Relaxed crystal structures

Y2SiO5 (C2/c), relaxed in HSE06:
{"group": "C2/c", "cell": {"a": 14.404, "b": 6.758, "c": 10.443, "beta": 122.14}, "sites": [["Y", "8f", 0.5368, 0.756, 0.4675], ["Y", "8f", 0.1425, 0.382, 0.8373], ["Si", "8f", 0.3183, 0.59, 0.1943], ["O", "8f", 0.4093, 0.5088, 0.3622], ["O", "8f", 0.3795, 0.7833, 0.1758], ["O", "8f", 0.203, 0.6476, 0.1762], ["O", "8f", 0.2987, 0.4268, 0.0681], ["O", "8f", 0.0164, 0.4068, 0.8954]]}

Ba3GeO5 (P4/ncc), relaxed in HSE06:
{"group": "P4/ncc", "origin": 2, "cell": {"a": 7.395, "c": 11.636}, "sites": [["Ba", "8f", 0.061, 0.939, 0.25], ["Ba", "4c", 0.25, 0.25, 0.0029], ["Ge", "4b", 0.75, 0.25, 0], ["O", "16g", 0.9088, 0.1492, 0.0927], ["O", "4c", 0.25, 0.25, 0.2825]]}
